Relaxed surfaces of Hf5Ge3 (P63/mcm)

Miller indices refer to the conventional cell with roughly a = 7.9 Å, c = 5.5 Å. A slab's termination, or an adsorbate's site, needn't be the most stable one. Unless it was free, the lattice is the bulk crystal's, which may come from another functional.

A (0001) slab (12 Ge and 20 Hf atoms), relaxed in r2SCAN with the first 16 atoms held:
32
Lattice="7.949 0 0 -3.9745 6.884 0 0 0 24.6689" pbc="T T F"
Hf 3.974 2.295 10.263
Hf 0 4.589 10.263
Hf 2.009 0 11.644
Ge 4.856 0 11.644
Hf -1.005 1.74 11.644
Ge 1.547 2.679 11.644
Ge -2.428 4.205 11.644
Hf 2.97 5.144 11.644
Hf 3.974 2.295 13.025
Hf 0 4.589 13.025
Ge 3.093 0 14.406
Hf 5.94 0 14.406
Hf 1.005 1.74 14.406
Ge -1.547 2.679 14.406
Ge 2.428 4.205 14.406
Hf -2.97 5.144 14.406
Hf 3.974 2.295 7.552
Hf 0 4.589 7.552
Ge 3.138 0 8.713
Ge -1.569 2.718 8.713
Ge 2.405 4.166 8.713
Hf 6.011 0 9.065
Hf 0.969 1.679 9.065
Hf -3.005 5.205 9.065
Hf 3.974 2.295 15.997
Hf 0 4.589 15.997
Hf 1.984 0 16.988
Hf -0.992 1.718 16.988
Hf 2.983 5.166 16.988
Ge 4.887 0 17.236
Ge 1.531 2.651 17.236
Ge -2.444 4.233 17.236

A (0001) slab (24 Ge and 40 Hf atoms), relaxed in r2SCAN:
64
Lattice="7.949 0 0 0 13.768 0 0 0 26.0501" pbc="T T F"
Hf 7.898 9.245 7.535
Hf 3.923 11.407 7.535
Ge 7.114 6.906 8.68
Ge 2.406 9.553 8.708
Ge 6.38 11.099 8.708
Ge 3.139 13.746 8.68
Ge 6.415 2.682 8.848
Ge 2.441 4.202 8.848
Hf 4.971 8.626 9.031
Hf 0.997 12.026 9.031
Hf 6.063 0.015 9.114
Hf 0.97 1.651 9.071
Hf 4.945 5.233 9.071
Hf 2.088 6.869 9.114
Hf 3.972 2.259 10.039
Hf 7.947 4.625 10.039
Hf 0.013 9.18 10.241
Hf 3.987 11.472 10.241
Ge 1.554 2.707 11.61
Ge 5.529 4.177 11.61
Ge 5.543 9.57 11.644
Ge 1.568 11.082 11.644
Hf 2.006 0.011 11.658
Ge 4.844 0.013 11.656
Hf 6.952 1.746 11.699
Hf 2.978 5.138 11.699
Ge 0.87 6.871 11.656
Hf 5.98 6.873 11.658
Hf 2.985 8.603 11.687
Hf 6.959 12.049 11.687
Hf 3.962 2.304 13.008
Hf 7.937 4.58 13.008
Hf 0.012 9.188 13.042
Hf 3.987 11.464 13.042
Hf 0.99 1.719 14.363
Ge 6.381 2.686 14.406
Ge 2.406 4.198 14.406
Hf 4.964 5.165 14.363
Hf 1.969 6.895 14.393
Ge 7.079 6.897 14.394
Hf 4.971 8.63 14.351
Ge 2.42 9.591 14.44
Ge 6.395 11.061 14.44
Hf 0.996 12.022 14.351
Ge 3.105 13.755 14.394
Hf 5.943 13.757 14.393
Hf 3.962 2.296 15.809
Hf 7.936 4.588 15.809
Hf 0.002 9.143 16.011
Hf 3.977 11.509 16.011
Hf 5.861 6.899 16.936
Hf 1.886 13.753 16.936
Hf 6.952 1.742 17.019
Hf 2.978 5.142 17.019
Hf 3.004 8.535 16.979
Hf 6.979 12.117 16.979
Ge 5.508 9.566 17.202
Ge 1.534 11.086 17.202
Ge 1.569 2.669 17.342
Ge 5.543 4.215 17.342
Ge 4.81 0.022 17.37
Ge 0.835 6.862 17.37
Hf 4.025 2.361 18.515
Hf 0.051 4.523 18.515

A (11-22) slab (30 Ge and 50 Hf atoms), relaxed in r2SCAN:
80
Lattice="9.6805 0 0 0 13.768 0 0 0 25.3359" pbc="T T F"
Ge 6.429 0 7.548
Hf 1.696 1.753 7.848
Ge 5.843 4.219 7.818
Ge 5.843 9.549 7.818
Hf 1.696 12.015 7.848
Hf 7.801 2.31 8.006
Hf 7.801 11.458 8.006
Hf 3.088 4.534 8.064
Hf 3.088 9.234 8.064
Ge 0.336 4.158 8.198
Ge 0.336 9.61 8.198
Hf 5.608 6.884 8.35
Hf 0.594 6.884 8.53
Ge 9.433 0 8.617
Hf 4.739 1.748 8.721
Hf 4.739 12.02 8.721
Ge 3.163 6.884 9.631
Hf 7.952 5.145 9.776
Hf 7.952 8.623 9.776
Ge 2.691 2.707 10.224
Ge 2.691 11.061 10.224
Hf 9.557 2.272 10.323
Hf 9.557 11.496 10.323
Hf 2.342 0 10.4
Hf 7.115 0 10.386
Hf 4.702 4.633 10.414
Hf 4.702 9.135 10.414
Ge 6.772 2.687 10.613
Ge 6.772 11.081 10.613
Hf 1.501 5.138 10.973
Hf 1.501 8.63 10.973
Ge 6.279 6.884 11.08
Ge 9.62 0 11.974
Hf 4.71 1.734 12.14
Hf 4.71 12.034 12.14
Ge 9.073 4.187 12.37
Ge 9.073 9.581 12.37
Hf 8.762 6.884 12.65
Hf 1.467 2.283 12.668
Hf 6.307 4.582 12.668
Hf 3.852 6.884 12.686
Hf 6.307 9.186 12.668
Hf 1.467 11.485 12.668
Ge 3.541 4.187 12.966
Ge 3.541 9.581 12.966
Hf 7.904 1.734 13.196
Hf 7.904 12.034 13.196
Ge 2.993 0 13.362
Ge 6.335 6.884 14.256
Hf 1.432 5.138 14.363
Hf 1.432 8.63 14.363
Ge 5.841 2.687 14.722
Ge 5.841 11.081 14.722
Hf 0.591 0 14.936
Hf 5.498 0 14.95
Hf 7.912 4.633 14.922
Hf 7.912 9.135 14.922
Hf 3.056 2.272 15.013
Hf 3.056 11.496 15.013
Ge 0.242 2.707 15.112
Ge 0.242 11.061 15.112
Hf 4.662 5.145 15.56
Hf 4.662 8.623 15.56
Ge 9.451 6.884 15.705
Hf 7.875 1.748 16.615
Hf 7.875 12.02 16.615
Ge 3.181 0 16.719
Hf 2.339 6.884 16.806
Hf 7.005 6.884 16.986
Ge 2.597 4.158 17.138
Ge 2.597 9.61 17.138
Hf 4.813 2.31 17.33
Hf 9.526 4.534 17.272
Hf 9.526 9.234 17.272
Hf 4.813 11.458 17.33
Hf 1.237 1.753 17.488
Ge 6.77 4.219 17.518
Ge 6.77 9.549 17.518
Hf 1.237 12.015 17.488
Ge 6.185 0 17.788

A (10-12) slab (24 Ge and 40 Hf atoms), relaxed in r2SCAN:
64
Lattice="7.949 0 0 0 14.8352 0 0 0 24.6866" pbc="T T F"
Ge 6.463 3.914 7.569
Ge 5.46 11.331 7.569
Hf 0.03 6.114 8.032
Hf 3.944 13.532 8.032
Ge 3.139 1.418 8.314
Hf 0.871 2.938 8.258
Ge 0.835 8.835 8.314
Hf 3.103 10.356 8.258
Hf 5.975 1.566 8.693
Hf 5.948 8.984 8.693
Hf 3.968 4.078 8.758
Hf 0.006 11.495 8.758
Ge 5.504 6.384 9.346
Hf 2.958 7.351 9.299
Ge 6.419 13.801 9.346
Hf 1.016 14.769 9.299
Ge 1.57 5.028 10.017
Ge 2.405 12.445 10.017
Hf 6.976 4.165 10.513
Hf 4.947 11.583 10.513
Hf 7.907 7.303 10.601
Hf 4.017 14.721 10.601
Ge 4.836 2.562 11.049
Ge 7.088 9.98 11.049
Hf 2.023 2.58 11.125
Hf 1.951 9.997 11.125
Hf 3.985 5.215 11.452
Hf 7.938 12.632 11.452
Hf 6.969 0.994 11.717
Hf 4.954 8.412 11.717
Ge 1.575 0.064 12.073
Ge 2.4 7.482 12.073
Ge 6.374 6.109 12.613
Ge 5.549 13.527 12.613
Hf 0.98 5.179 12.97
Hf 2.995 12.596 12.97
Hf 3.964 0.958 13.235
Hf 0.011 8.376 13.235
Ge 3.113 3.611 13.638
Hf 5.926 3.593 13.561
Ge 0.861 11.029 13.638
Hf 5.998 11.011 13.561
Hf 3.932 6.287 14.086
Hf 0.042 13.705 14.086
Hf 0.973 2.008 14.173
Hf 3.002 9.426 14.173
Ge 6.379 1.145 14.669
Ge 5.544 8.563 14.669
Ge 1.53 7.207 15.341
Ge 2.445 14.624 15.341
Hf 6.933 6.239 15.387
Hf 4.991 13.657 15.387
Hf 3.98 2.095 15.928
Hf 7.943 9.513 15.928
Hf 1.973 4.607 15.993
Hf 2.001 12.025 15.993
Hf 7.078 3.235 16.429
Ge 4.81 4.755 16.372
Hf 4.846 10.653 16.429
Ge 7.114 12.173 16.372
Hf 7.919 0.059 16.655
Hf 4.005 7.476 16.655
Ge 1.486 2.259 17.118
Ge 2.488 9.677 17.118

A (10-10) slab (12 Ge and 20 Hf atoms), relaxed in r2SCAN:
32
Lattice="5.5251 0 0 0 7.949 0 0 0 27.2413" pbc="T T F"
Ge 1.381 2.4 7.459
Ge 4.144 5.549 7.459
Hf 0 0 7.881
Hf 2.763 0 7.881
Hf 4.144 2.993 8.379
Hf 1.381 4.956 8.379
Ge 4.144 0.915 10.151
Hf 1.381 1.985 10.192
Hf 4.144 5.964 10.192
Ge 1.381 7.034 10.151
Hf 4.144 2.98 11.915
Hf 1.381 4.969 11.915
Hf 0 0 12.448
Hf 2.763 0 12.448
Ge 1.381 2.431 12.866
Ge 4.144 5.518 12.866
Ge 4.144 1.544 14.375
Ge 1.381 6.405 14.375
Hf 0 3.974 14.793
Hf 2.763 3.974 14.793
Hf 1.381 0.994 15.327
Hf 4.144 6.955 15.327
Hf 4.144 1.99 17.05
Hf 1.381 5.959 17.05
Ge 1.381 3.059 17.091
Ge 4.144 4.89 17.091
Hf 1.381 0.982 18.862
Hf 4.144 6.967 18.862
Hf 0 3.974 19.361
Hf 2.763 3.974 19.361
Ge 4.144 1.574 19.782
Ge 1.381 6.375 19.782
